Relaxed structures from a DFT study of interstitial H in amorphous In-Zn oxide (In:Zn = 1:3)

They can include metastable forms and reference structures, such as a clean host or a free molecule. Learned potentials proposed many of the starting structures, and made any amorphous part.

A periodic cell (HIn18O81Zn54, charge +1), relaxed in r2SCAN:
154
Lattice="12.3486 0 0 0 12.3486 0 0 0 12.3486" pbc="T T T"
Zn 2.701 0.58 0.048
O 6.04 6.811 0.081
O 7.367 10.869 0.086
In 0.006 11.565 0.135
In 5.854 1.739 0.331
O 3.421 5.163 0.258
In 7.113 8.693 0.292
O 1.017 7.474 0.415
In 11.646 2.276 0.481
O 11.412 9.835 0.541
O 4.574 0.015 0.556
O 7.939 1.369 0.598
O 3.086 2.5 0.703
O 0.886 0.908 1.003
O 8.981 7.936 1.06
Zn 0.007 5.908 1.172
Zn 4.491 6.478 1.203
O 0.393 4.015 1.453
O 8.014 5.076 1.482
O 3.428 8.133 1.545
Zn 9.917 9.616 1.641
Zn 4.05 3.903 1.67
Zn 9.678 4.026 1.726
Zn 7.07 11.234 2.046
O 5.72 2.864 2.125
Zn 1.469 8.296 2.072
O 9.04 11.456 2.201
Zn 9.01 1.111 2.285
O 10.515 2.314 2.276
In 1.663 2.492 2.421
O 6.663 9.255 2.372
Zn 4.041 12.112 2.407
Zn 8.937 6.608 2.541
Zn 6.647 4.47 2.659
O 0.12 6.82 3.026
In 4.758 8.729 3.007
O 5.043 5.905 3.098
O 5.932 12.301 3.16
O 10.128 5.142 3.269
O 0.985 9.614 3.32
O 2.677 0.805 3.362
O 3.224 3.653 3.421
O 3.865 10.527 3.541
Zn 6.563 1.749 3.578
O 10.038 9.325 3.562
O 11.798 12.266 3.554
Zn 1.225 11.68 3.795
Zn 8.047 9.16 3.899
Zn 10.218 11.294 3.898
Zn 11.313 1.716 3.992
O 8.399 1.757 4.01
In 12.151 4.978 4.019
O 0.478 2.969 4.195
O 8.124 7.272 4.204
In 11.774 8.38 4.331
Zn 6.406 6.427 4.418
Zn 3.803 2.098 4.47
O 7.267 4.6 4.516
Zn 3.57 5.261 4.512
Zn 5.286 11.269 4.718
O 3.979 8.077 4.823
Zn 2.47 9.407 4.75
Zn 9.181 4.455 4.942
O 1.68 5.288 5.228
O 6.735 9.985 5.188
O 5.617 2.128 5.252
O 1.802 11.139 5.611
Zn 1.534 3.378 5.833
O 0.972 8.481 5.815
O 9.646 11.264 5.755
Zn 8.724 1.523 5.879
O 10.723 1.65 5.866
O 10.948 4.72 5.855
O 10.47 7.818 5.986
Zn 5.421 8.769 6.006
O 2.914 2.083 6.209
In 6.437 3.82 6.274
O 4.504 4.689 6.339
O 6.368 7.028 6.256
Zn 8.359 7.492 6.33
Zn 2.782 0.141 6.527
Zn 1.453 6.762 6.467
Zn 7.864 10.88 6.541
O 4.66 11.65 6.538
Zn 5.727 0.891 6.743
O 8.467 3.366 6.729
Zn 10.215 9.555 6.761
Zn 10.933 0.013 6.9
Zn 0.885 10.127 6.962
O 7.609 0.413 7.113
Zn 10.712 6.209 7.219
In 11.253 3.135 7.267
In 4.814 6.464 7.534
Zn 3.667 3.208 7.639
O 8.425 9.258 7.562
O 4.533 8.736 7.744
O 11.501 10.679 7.681
O 0.99 3.355 7.817
O 8.813 6.237 7.801
O 2.787 6.474 7.918
O 0.129 6.446 7.981
Zn 5.022 10.535 8.196
O 2.068 0.138 8.317
O 5.112 1.904 8.275
O 11.262 1.319 8.465
O 6.494 4.309 8.51
Zn 1.581 5.093 8.681
O 1.455 9.356 8.699
In 8.613 4.232 8.788
Zn 2.983 8.214 8.831
O 10.68 4.357 8.864
H 6.269 5.224 8.935
Zn 12.32 8.038 8.907
In 7.495 0.535 9.238
In 0.857 1.534 9.29
O 5.897 6.603 9.31
Zn 7.827 7.03 9.287
O 6.625 10.935 9.258
Zn 3.968 0.808 9.389
O 3.578 3.877 9.489
Zn 8.258 9.848 9.455
Zn 11.035 10.68 9.62
O 8.671 2.206 9.778
O 4.009 11.197 9.759
Zn 5.428 3.231 9.863
In 1.945 11.001 9.89
O 9.238 11.599 9.939
Zn 10.33 1.011 10.127
O 11.171 8.814 10.126
O 0.094 11.862 10.353
O 2.594 1.418 10.613
O 1.22 5.203 10.599
O 8.434 5.521 10.59
O 5.925 0.919 10.67
O 3.188 7.895 10.737
O 8.123 8.366 10.699
In 11.46 4.632 10.764
Zn 5.116 7.522 10.785
O 0.219 2.769 10.932
In 5.581 11.226 11.228
In 2.425 3.519 11.299
O 6.414 3.485 11.537
Zn 8.403 2.811 11.643
Zn 2.249 6.482 11.64
Zn 9.359 7.027 11.601
Zn 11.863 8.271 11.834
O 5.203 9.287 11.817
O 10.602 0.541 12.04
Zn 7.115 5.25 12.037
O 11.111 6.331 11.969
O 10.105 3.616 12.147
O 2.095 10.837 12.057
Zn 3.249 9.269 12.239
Zn 8.898 12.009 12.242

A periodic cell (HIn18O81Zn54, charge +1), relaxed in HSE06:
154
Lattice="12.3486 0 0 0 12.3486 0 0 0 12.3486" pbc="T T T"
Zn 2.689 0.594 0.046
O 6.045 6.82 0.09
O 7.37 10.866 0.075
In 0.011 11.559 0.105
In 5.89 1.727 0.321
O 3.439 5.166 0.265
In 7.117 8.697 0.282
O 1.013 7.454 0.427
O 4.577 0.045 0.543
In 11.645 2.259 0.474
O 11.428 9.841 0.549
O 7.955 1.368 0.598
O 3.029 2.515 0.702
O 0.866 0.885 1.005
O 8.968 7.933 1.064
Zn 0 5.895 1.18
Zn 4.495 6.484 1.223
O 0.382 3.995 1.426
O 8.015 5.058 1.486
O 3.436 8.149 1.541
Zn 9.932 9.6 1.644
Zn 4.044 3.88 1.662
Zn 9.691 4.013 1.731
Zn 7.08 11.234 2.036
O 5.719 2.85 2.106
Zn 1.471 8.283 2.074
O 9.047 11.453 2.196
Zn 9.018 1.11 2.294
O 10.528 2.298 2.272
In 1.644 2.504 2.416
O 6.657 9.26 2.358
Zn 4.056 12.158 2.405
Zn 8.917 6.588 2.548
Zn 6.637 4.462 2.659
O 0.1 6.805 3.045
In 4.747 8.798 2.977
O 5.046 5.875 3.093
O 5.943 12.304 3.153
O 2.667 0.827 3.347
O 10.127 5.126 3.28
O 0.986 9.595 3.327
O 3.21 3.649 3.412
O 3.858 10.568 3.527
Zn 6.556 1.75 3.587
O 10.049 9.321 3.567
O 11.806 12.268 3.633
Zn 1.238 11.684 3.804
Zn 8.041 9.151 3.889
Zn 10.223 11.284 3.898
Zn 11.318 1.724 4.008
O 8.394 1.763 4.01
In 12.134 4.987 4.051
O 0.47 2.993 4.186
O 8.11 7.273 4.206
In 11.781 8.375 4.332
Zn 6.394 6.423 4.421
Zn 3.785 2.109 4.474
O 7.259 4.599 4.515
Zn 3.562 5.244 4.502
Zn 2.468 9.408 4.75
Zn 5.287 11.275 4.713
O 4.006 8.115 4.779
Zn 9.175 4.437 4.947
O 1.676 5.294 5.229
O 6.732 9.991 5.179
O 5.608 2.137 5.257
O 1.82 11.136 5.617
Zn 1.527 3.383 5.83
O 0.972 8.475 5.812
O 9.639 11.279 5.755
Zn 8.718 1.533 5.884
O 10.713 1.677 5.886
O 10.947 4.715 5.872
O 10.478 7.828 5.978
Zn 5.426 8.763 5.999
O 2.905 2.089 6.211
In 6.43 3.829 6.262
O 4.511 4.696 6.346
O 6.354 7.02 6.26
Zn 8.348 7.494 6.347
Zn 2.789 0.142 6.54
Zn 1.45 6.759 6.478
Zn 7.86 10.891 6.531
O 4.673 11.663 6.537
O 8.442 3.378 6.726
Zn 10.201 9.567 6.747
Zn 5.724 0.91 6.762
Zn 10.941 0.018 6.889
Zn 0.891 10.12 6.955
O 7.601 0.421 7.124
Zn 10.713 6.223 7.208
In 11.26 3.14 7.288
In 4.813 6.467 7.541
Zn 3.671 3.212 7.642
O 8.418 9.263 7.551
O 4.54 8.737 7.738
O 11.507 10.673 7.66
O 0.986 3.361 7.816
O 8.818 6.236 7.81
O 2.793 6.476 7.92
O 0.124 6.452 7.99
Zn 5.018 10.54 8.197
O 2.077 0.152 8.33
O 5.094 1.912 8.29
O 11.286 1.317 8.461
O 6.501 4.307 8.503
Zn 1.574 5.101 8.694
O 1.478 9.369 8.699
In 8.612 4.231 8.779
Zn 2.996 8.217 8.834
O 10.669 4.336 8.886
H 6.275 5.214 8.919
Zn 12.347 8.053 8.91
In 7.512 0.515 9.241
In 0.861 1.538 9.292
O 5.885 6.595 9.307
Zn 7.815 7.006 9.304
O 6.625 10.934 9.257
Zn 3.964 0.81 9.404
Zn 8.25 9.839 9.45
O 3.565 3.876 9.503
Zn 11.051 10.676 9.6
O 8.669 2.196 9.764
O 4.012 11.202 9.765
Zn 5.425 3.247 9.859
In 1.952 11.013 9.883
O 9.246 11.593 9.914
Zn 10.332 1.008 10.112
O 11.197 8.819 10.13
O 0.104 11.858 10.341
O 2.586 1.43 10.614
O 1.212 5.193 10.613
O 8.421 5.504 10.594
O 5.959 0.9 10.672
O 3.194 7.881 10.738
O 8.123 8.357 10.698
In 11.458 4.618 10.775
Zn 5.119 7.511 10.797
O 0.211 2.762 10.927
In 5.588 11.228 11.221
In 2.412 3.522 11.3
O 6.413 3.472 11.537
Zn 8.412 2.804 11.625
Zn 9.349 7.005 11.611
Zn 2.255 6.471 11.653
Zn 11.861 8.267 11.846
O 5.214 9.297 11.812
O 10.611 0.532 12.024
Zn 7.102 5.241 12.048
O 11.107 6.32 11.964
O 2.094 10.835 12.035
O 10.112 3.603 12.148
Zn 3.257 9.268 12.218
Zn 8.904 12.01 12.252

A periodic cell (HIn18O81Zn54, charge +1), relaxed in r2SCAN:
154
Lattice="12.3486 0 0 0 12.3486 0 0 0 12.3486" pbc="T T T"
Zn 2.704 0.561 0.003
O 7.339 10.864 0.103
O 3.48 5.174 0.2
O 6.061 6.844 0.18
In 12.331 11.592 0.169
In 5.772 1.834 0.296
In 7.108 8.713 0.323
In 11.631 2.296 0.411
O 1.02 7.421 0.475
O 11.424 9.833 0.541
O 4.565 0.025 0.566
O 7.873 1.351 0.576
O 3.168 2.492 0.594
O 0.903 0.964 0.938
O 8.996 7.957 1.057
Zn 12.334 5.871 1.196
O 0.455 3.984 1.342
Zn 4.491 6.459 1.253
Zn 4.032 3.915 1.629
O 8.04 5.093 1.584
O 3.434 8.106 1.591
Zn 9.697 4.028 1.728
Zn 9.934 9.635 1.654
Zn 7.062 11.253 2.036
O 5.716 2.9 2.119
Zn 1.49 8.236 2.134
Zn 9.043 1.08 2.208
O 10.533 2.318 2.238
O 9.027 11.423 2.251
In 1.665 2.481 2.375
O 6.647 9.256 2.396
Zn 4.04 12.072 2.399
Zn 8.975 6.638 2.564
Zn 6.633 4.48 2.717
O 0.154 6.809 3.071
In 4.771 8.651 3.077
O 5.056 5.944 3.176
O 5.919 12.256 3.187
O 2.67 0.802 3.322
O 10.19 5.157 3.257
O 0.986 9.586 3.342
O 3.217 3.646 3.372
O 11.805 12.248 3.404
Zn 6.578 1.706 3.499
O 3.851 10.476 3.502
O 10.062 9.29 3.584
Zn 1.217 11.666 3.768
Zn 11.361 1.694 3.937
O 8.414 1.766 3.939
Zn 8.043 9.182 3.85
Zn 10.254 11.28 3.9
In 12.205 4.984 4.075
O 0.51 2.969 4.179
O 8.118 7.289 4.234
In 11.801 8.38 4.38
Zn 3.762 2.083 4.45
Zn 6.427 6.391 4.528
O 7.301 4.577 4.563
Zn 3.59 5.179 4.562
Zn 5.279 11.135 4.692
Zn 2.471 9.428 4.785
Zn 9.22 4.434 4.891
O 4.002 8.123 4.935
O 5.605 2.079 5.158
O 6.744 9.903 5.234
O 1.707 5.257 5.284
O 1.792 11.159 5.567
Zn 8.797 1.469 5.787
O 10.799 1.592 5.817
O 10.955 4.739 5.846
O 9.714 11.241 5.759
Zn 1.51 3.325 5.9
O 0.97 8.505 5.877
O 10.46 7.797 6.071
O 2.948 2.06 6.245
Zn 8.403 7.752 6.241
Zn 5.428 8.693 6.169
In 6.511 3.644 6.263
O 4.545 4.59 6.285
O 6.437 6.955 6.382
Zn 5.686 0.735 6.529
Zn 1.56 6.794 6.476
Zn 7.898 10.902 6.509
O 4.596 11.518 6.507
Zn 2.776 0.123 6.57
O 8.644 3.317 6.725
Zn 10.277 9.566 6.839
Zn 10.966 12.344 6.94
O 7.604 0.428 6.991
Zn 0.94 10.247 7.036
Zn 10.79 6.176 7.208
In 11.097 3.126 7.257
H 7.81 6.025 7.312
Zn 3.868 3.107 7.639
O 8.441 9.313 7.563
In 4.951 6.183 7.674
O 0.873 3.322 7.81
O 8.586 6.291 7.843
O 11.516 10.666 7.765
O 2.891 6.441 7.916
O 0.195 6.438 7.981
O 4.755 8.673 7.978
O 5.272 1.699 8.163
Zn 5.008 10.564 8.242
O 1.729 12.307 8.173
O 6.503 4.319 8.264
O 11.13 1.332 8.47
Zn 1.615 5.055 8.627
O 1.553 9.343 8.705
O 10.573 4.506 8.797
Zn 3.084 8.179 8.841
In 8.511 4.159 8.872
Zn 0.098 8.04 8.919
In 7.159 0.807 9.068
In 0.771 1.49 9.218
O 6.63 11.088 9.251
O 3.607 3.876 9.432
Zn 7.543 6.934 9.499
Zn 8.205 9.92 9.451
Zn 4.144 1.012 9.58
O 5.667 6.359 9.642
Zn 11.049 10.59 9.72
O 3.996 11.327 9.745
O 8.586 2.172 9.79
In 1.953 11.035 9.895
Zn 5.441 4.284 9.999
Zn 10.215 0.91 10.103
O 11.213 8.701 10.146
O 9.297 11.47 10.079
O 0.078 11.843 10.395
O 2.528 1.4 10.513
O 1.232 5.194 10.559
O 8.442 5.546 10.621
O 5.831 0.961 10.732
In 11.437 4.661 10.708
O 8.061 8.389 10.681
O 3.091 7.951 10.795
O 0.179 2.786 10.85
Zn 5 7.57 10.936
In 2.373 3.488 11.242
In 5.572 11.249 11.242
Zn 9.427 7.147 11.536
O 6.427 3.622 11.551
Zn 2.226 6.464 11.646
Zn 8.372 2.791 11.672
Zn 11.922 8.259 11.874
O 5.164 9.323 11.858
O 11.107 6.316 11.977
O 10.566 0.56 12.059
O 10.073 3.635 12.114
O 2.088 10.872 12.082
Zn 8.852 11.983 12.108
Zn 7.219 5.32 12.169
Zn 3.208 9.3 12.319

A periodic cell (HIn18O81Zn54, charge +1), relaxed in HSE06:
154
Lattice="12.3486 0 0 0 12.3486 0 0 0 12.3486" pbc="T T T"
Zn 2.686 0.578 0.007
O 7.338 10.863 0.092
In 12.332 11.588 0.132
O 3.503 5.177 0.212
O 6.067 6.854 0.184
In 5.826 1.818 0.293
In 7.112 8.719 0.312
In 11.627 2.282 0.413
O 1.016 7.405 0.483
O 11.436 9.843 0.546
O 4.564 0.063 0.556
O 7.898 1.342 0.564
O 3.07 2.514 0.614
O 0.872 0.938 0.952
O 8.984 7.955 1.059
Zn 12.32 5.866 1.196
Zn 4.502 6.463 1.276
O 0.413 3.977 1.367
Zn 4.026 3.885 1.621
O 8.04 5.075 1.585
O 3.44 8.118 1.586
Zn 9.706 4.013 1.738
Zn 9.949 9.622 1.661
Zn 7.072 11.254 2.027
O 5.716 2.883 2.098
Zn 1.492 8.216 2.139
Zn 9.053 1.065 2.209
O 10.536 2.298 2.236
O 9.031 11.408 2.257
In 1.644 2.487 2.374
O 6.644 9.261 2.379
Zn 4.05 12.119 2.398
Zn 8.954 6.62 2.571
Zn 6.623 4.472 2.717
In 4.761 8.723 3.041
O 0.135 6.794 3.087
O 5.065 5.903 3.168
O 5.927 12.26 3.178
O 2.658 0.818 3.316
O 10.184 5.142 3.271
O 3.204 3.64 3.364
O 0.991 9.565 3.35
Zn 6.574 1.706 3.512
O 3.842 10.515 3.488
O 11.81 12.245 3.486
O 10.075 9.281 3.593
Zn 8.036 9.179 3.84
Zn 1.23 11.664 3.781
O 8.412 1.757 3.936
Zn 10.252 11.267 3.909
Zn 11.36 1.697 3.954
In 12.194 4.975 4.08
O 0.504 2.977 4.179
O 8.104 7.297 4.237
In 11.809 8.372 4.377
Zn 3.746 2.094 4.454
Zn 6.416 6.391 4.528
O 7.297 4.582 4.561
Zn 3.586 5.161 4.551
Zn 5.277 11.143 4.687
Zn 2.473 9.421 4.78
Zn 9.219 4.42 4.902
O 4.036 8.151 4.885
O 5.6 2.101 5.162
O 6.743 9.914 5.224
O 1.702 5.255 5.276
O 1.808 11.146 5.581
Zn 8.792 1.48 5.792
O 10.787 1.62 5.838
O 9.702 11.261 5.768
Zn 1.505 3.328 5.901
O 10.965 4.734 5.858
O 0.972 8.485 5.869
O 10.466 7.81 6.068
O 2.944 2.065 6.247
Zn 8.405 7.747 6.247
Zn 5.436 8.688 6.158
In 6.508 3.668 6.253
O 4.548 4.597 6.291
O 6.423 6.943 6.388
Zn 5.679 0.766 6.54
Zn 1.558 6.777 6.482
Zn 7.889 10.914 6.504
O 4.611 11.539 6.502
Zn 2.777 0.122 6.578
O 8.625 3.334 6.714
Zn 10.259 9.585 6.829
Zn 10.975 0.004 6.934
O 7.591 0.442 6.999
Zn 0.944 10.211 7.022
Zn 10.81 6.19 7.187
In 11.111 3.133 7.274
H 7.788 6.035 7.315
Zn 3.874 3.111 7.641
O 8.433 9.319 7.555
In 4.947 6.182 7.674
O 11.531 10.664 7.742
O 0.872 3.325 7.816
O 8.573 6.288 7.833
O 2.899 6.443 7.916
O 0.198 6.438 7.991
O 4.756 8.694 7.961
O 5.26 1.703 8.182
Zn 5.01 10.579 8.242
O 1.762 12.345 8.199
O 6.507 4.308 8.259
O 11.151 1.336 8.471
Zn 1.618 5.06 8.646
O 1.578 9.353 8.705
O 10.564 4.485 8.816
Zn 3.106 8.181 8.843
In 8.508 4.157 8.855
Zn 0.131 8.045 8.927
In 7.136 0.82 9.061
In 0.775 1.5 9.228
O 6.633 11.106 9.256
O 3.599 3.875 9.443
Zn 8.198 9.921 9.449
Zn 7.543 6.922 9.501
Zn 4.138 1.004 9.599
O 5.662 6.36 9.628
Zn 11.071 10.583 9.699
O 8.575 2.166 9.768
O 4 11.327 9.757
In 1.96 11.047 9.881
Zn 5.442 4.281 9.993
Zn 10.21 0.901 10.084
O 11.246 8.704 10.147
O 9.319 11.449 10.076
O 0.09 11.843 10.378
O 2.523 1.419 10.522
O 1.226 5.184 10.577
O 8.43 5.53 10.618
O 5.841 0.954 10.736
In 11.434 4.647 10.717
O 8.056 8.382 10.679
O 3.101 7.931 10.795
O 0.175 2.785 10.858
Zn 5.007 7.557 10.949
In 2.362 3.489 11.241
In 5.574 11.254 11.24
Zn 9.409 7.123 11.547
O 6.43 3.61 11.55
Zn 8.387 2.788 11.652
Zn 2.238 6.451 11.667
Zn 11.92 8.258 11.884
O 5.173 9.333 11.85
O 10.575 0.557 12.041
O 11.103 6.309 11.964
O 10.081 3.626 12.117
O 2.089 10.873 12.056
Zn 8.859 11.973 12.082
Zn 7.206 5.311 12.175
Zn 3.212 9.298 12.292

A periodic cell (HIn18O81Zn54, charge -1), relaxed in r2SCAN:
154
Lattice="12.3486 0 0 0 12.3486 0 0 0 12.3486" pbc="T T T"
Zn 2.671 0.556 0.037
Zn 3.203 9.309 0
O 7.312 10.887 0.092
In 5.744 1.888 0.226
O 3.483 5.197 0.228
O 6.047 6.874 0.211
In 12.297 11.6 0.216
In 7.107 8.728 0.302
In 11.611 2.307 0.399
O 4.574 0.061 0.516
O 7.844 1.376 0.499
O 1.042 7.411 0.502
O 3.188 2.499 0.573
O 11.434 9.817 0.574
O 0.874 0.983 0.949
O 8.986 7.942 1.024
Zn 12.336 5.869 1.222
O 0.469 3.982 1.276
Zn 4.495 6.469 1.296
Zn 4.029 3.926 1.629
O 8.012 5.087 1.612
O 3.44 8.122 1.623
Zn 9.906 9.605 1.636
Zn 9.678 4.036 1.764
Zn 7.092 11.221 2.049
Zn 9.033 1.086 2.131
O 5.717 2.909 2.079
O 10.523 2.321 2.233
Zn 1.498 8.229 2.169
O 9.054 11.429 2.181
In 1.636 2.509 2.369
O 6.677 9.235 2.4
Zn 4.052 12.082 2.35
Zn 8.942 6.641 2.563
Zn 6.625 4.464 2.772
O 0.147 6.807 3.084
In 4.786 8.697 3.093
O 5.918 12.238 3.139
O 2.652 0.8 3.246
O 5.044 5.903 3.2
O 10.165 5.163 3.296
Zn 6.581 1.697 3.441
O 3.187 3.653 3.351
O 0.964 9.585 3.361
O 11.809 12.241 3.367
O 3.828 10.512 3.476
O 10.028 9.265 3.555
Zn 1.228 11.689 3.779
O 8.414 1.664 3.894
Zn 11.345 1.684 3.929
Zn 8.038 9.106 3.931
Zn 10.254 11.261 3.853
In 12.162 5.019 4.147
O 0.467 2.999 4.159
O 8.1 7.215 4.258
Zn 3.76 2.054 4.389
In 11.782 8.388 4.402
O 7.269 4.532 4.632
Zn 3.588 5.115 4.613
Zn 6.39 6.35 4.575
Zn 5.243 11.178 4.68
Zn 2.442 9.451 4.814
O 3.964 8.169 4.918
Zn 9.188 4.534 4.991
O 5.587 2.058 5.05
O 6.69 9.915 5.194
O 1.688 5.274 5.311
O 1.796 11.191 5.58
O 9.747 11.162 5.713
Zn 8.804 1.474 5.751
O 10.809 1.547 5.811
Zn 1.491 3.341 5.898
O 10.954 4.759 5.907
O 0.963 8.534 5.913
O 10.461 7.764 6.009
O 2.897 2.069 6.124
Zn 5.372 8.733 6.184
O 4.523 4.548 6.311
In 6.49 3.57 6.362
O 6.343 7.029 6.37
Zn 8.328 7.496 6.411
Zn 5.765 0.737 6.454
Zn 1.556 6.821 6.51
Zn 7.909 10.842 6.453
O 4.596 11.591 6.503
Zn 2.738 0.168 6.656
O 8.689 3.301 6.731
Zn 10.216 9.476 6.82
O 7.686 0.348 6.935
Zn 10.919 12.279 6.946
Zn 0.903 10.307 7.089
In 11.072 3.092 7.263
Zn 10.734 6.214 7.325
O 8.38 9.286 7.563
Zn 3.888 2.944 7.683
In 4.986 6.136 7.692
O 5.795 2.089 7.833
O 0.869 3.284 7.821
O 11.424 10.579 7.797
O 2.909 6.431 7.935
O 8.828 6.355 7.918
O 0.194 6.434 8.003
O 4.69 8.781 7.976
H 3.513 1.236 8.141
O 1.517 12.156 8.143
Zn 4.97 10.648 8.243
O 6.532 4.559 8.269
O 11.103 1.276 8.46
Zn 1.606 5.039 8.618
O 1.514 9.311 8.748
In 8.54 4.332 8.781
O 10.621 4.405 8.858
Zn 0.058 8.034 8.949
Zn 3.081 8.176 8.853
In 7.176 0.909 8.985
In 0.733 1.446 9.218
O 6.603 11.187 9.242
Zn 7.614 6.97 9.382
Zn 8.151 9.961 9.416
O 3.652 3.845 9.479
Zn 4.057 1.008 9.597
O 5.692 6.476 9.656
Zn 10.998 10.553 9.748
O 8.594 2.241 9.759
O 3.943 11.302 9.793
In 1.905 11.001 9.943
Zn 5.48 4.356 9.982
Zn 10.164 0.936 10.099
O 9.273 11.475 10.094
O 11.157 8.65 10.201
O 0.028 11.78 10.445
O 5.728 1.052 10.608
O 2.408 1.345 10.575
O 1.244 5.185 10.562
O 8.455 5.603 10.648
In 11.436 4.666 10.742
O 8.026 8.437 10.658
O 0.142 2.779 10.838
O 3.079 7.969 10.82
Zn 5.006 7.632 10.948
In 2.36 3.466 11.23
In 5.569 11.296 11.218
O 6.434 3.676 11.544
Zn 9.453 7.203 11.458
Zn 8.361 2.865 11.621
Zn 2.242 6.456 11.653
Zn 11.941 8.247 11.912
O 5.15 9.371 11.88
O 11.114 6.324 12.004
O 10.543 0.575 12.062
O 2.064 10.871 12.143
Zn 8.826 11.997 12.084
O 10.057 3.662 12.151
Zn 7.235 5.379 12.177

A periodic cell (HIn18O81Zn54, charge -1), relaxed in HSE06:
154
Lattice="12.3486 0 0 0 12.3486 0 0 0 12.3486" pbc="T T T"
Zn 2.647 0.57 0.041
O 7.307 10.888 0.081
In 5.815 1.868 0.223
O 3.513 5.202 0.244
O 6.054 6.886 0.222
In 12.297 11.591 0.173
In 7.109 8.736 0.292
In 11.607 2.29 0.402
O 4.572 0.106 0.502
O 7.878 1.369 0.491
O 1.036 7.393 0.508
O 3.068 2.521 0.593
O 11.445 9.823 0.575
O 0.838 0.95 0.966
O 8.973 7.939 1.03
Zn 12.318 5.866 1.224
O 0.419 3.976 1.305
Zn 4.507 6.473 1.325
Zn 4.022 3.892 1.615
O 8.011 5.065 1.62
O 3.443 8.133 1.617
Zn 9.924 9.588 1.643
Zn 9.687 4.019 1.774
Zn 7.103 11.22 2.04
Zn 9.046 1.068 2.141
O 5.714 2.89 2.056
O 10.528 2.301 2.233
Zn 1.498 8.208 2.172
O 9.06 11.415 2.18
Zn 4.066 12.134 2.348
In 1.616 2.518 2.363
O 6.671 9.24 2.385
Zn 8.92 6.62 2.574
Zn 6.61 4.454 2.777
O 0.129 6.792 3.101
In 4.773 8.766 3.055
O 5.927 12.24 3.129
O 2.643 0.82 3.238
O 5.055 5.868 3.197
O 3.173 3.651 3.341
O 10.162 5.148 3.307
O 0.966 9.561 3.367
O 11.815 12.239 3.45
Zn 6.574 1.696 3.455
O 3.82 10.552 3.455
O 10.04 9.257 3.562
Zn 1.245 11.688 3.785
O 8.408 1.665 3.892
Zn 11.349 1.687 3.946
Zn 8.031 9.098 3.922
Zn 10.256 11.247 3.86
O 0.463 3.007 4.159
In 12.153 5.01 4.152
O 8.087 7.217 4.263
Zn 3.739 2.071 4.396
In 11.79 8.378 4.404
O 7.262 4.529 4.636
Zn 3.584 5.099 4.605
Zn 6.383 6.345 4.583
Zn 5.24 11.181 4.671
Zn 2.437 9.44 4.812
O 3.991 8.199 4.868
Zn 9.185 4.519 4.995
O 5.574 2.075 5.05
O 6.689 9.923 5.183
O 1.682 5.271 5.306
O 1.815 11.179 5.585
O 9.73 11.18 5.718
Zn 8.798 1.483 5.753
O 10.795 1.574 5.83
Zn 1.481 3.342 5.901
O 10.96 4.753 5.915
O 0.966 8.521 5.91
O 10.469 7.782 6.005
O 2.888 2.075 6.134
Zn 5.369 8.73 6.173
O 4.528 4.556 6.315
In 6.486 3.586 6.362
O 6.326 7.025 6.378
Zn 8.311 7.506 6.432
Zn 7.897 10.855 6.446
Zn 5.757 0.767 6.462
Zn 1.554 6.808 6.512
O 4.613 11.608 6.495
Zn 2.744 0.168 6.653
O 8.677 3.317 6.73
Zn 10.201 9.497 6.806
O 7.673 0.36 6.939
Zn 10.925 12.288 6.938
Zn 0.918 10.301 7.085
In 11.072 3.099 7.278
Zn 10.736 6.229 7.301
O 8.373 9.297 7.558
Zn 3.894 2.943 7.688
In 4.983 6.127 7.695
O 5.813 2.119 7.833
O 0.859 3.287 7.827
O 11.438 10.58 7.77
O 2.914 6.428 7.938
O 8.835 6.357 7.923
O 0.188 6.44 8.006
O 4.687 8.807 7.96
H 3.571 1.219 8.137
O 1.529 12.179 8.148
Zn 4.969 10.667 8.244
O 6.542 4.57 8.269
O 11.116 1.281 8.459
Zn 1.581 5.053 8.627
O 1.544 9.325 8.748
In 8.544 4.341 8.767
O 10.612 4.385 8.881
Zn 0.091 8.05 8.941
Zn 3.103 8.176 8.856
In 7.162 0.92 8.976
In 0.73 1.45 9.216
O 6.605 11.205 9.249
Zn 7.604 6.956 9.394
Zn 8.142 9.963 9.418
O 3.665 3.818 9.502
Zn 4.053 1.014 9.626
O 5.678 6.476 9.647
O 8.588 2.229 9.744
Zn 11.017 10.548 9.723
O 3.948 11.306 9.805
In 1.915 11.019 9.927
Zn 5.492 4.346 9.98
Zn 10.159 0.925 10.082
O 9.292 11.455 10.09
O 11.195 8.658 10.193
O 0.04 11.78 10.425
O 5.744 1.05 10.612
O 2.396 1.348 10.572
O 1.243 5.17 10.574
O 8.438 5.589 10.652
O 8.022 8.43 10.659
O 0.142 2.774 10.846
In 11.436 4.649 10.754
O 3.087 7.946 10.822
Zn 5.009 7.615 10.97
In 2.347 3.457 11.216
In 5.567 11.301 11.217
O 6.447 3.664 11.548
Zn 9.433 7.176 11.475
Zn 8.383 2.864 11.6
Zn 2.254 6.437 11.676
Zn 11.94 8.245 11.913
O 5.158 9.381 11.873
O 10.553 0.569 12.044
O 11.111 6.317 11.988
O 2.065 10.871 12.116
Zn 8.835 11.986 12.065
O 10.069 3.653 12.155
Zn 7.222 5.371 12.194
Zn 3.205 9.306 12.32
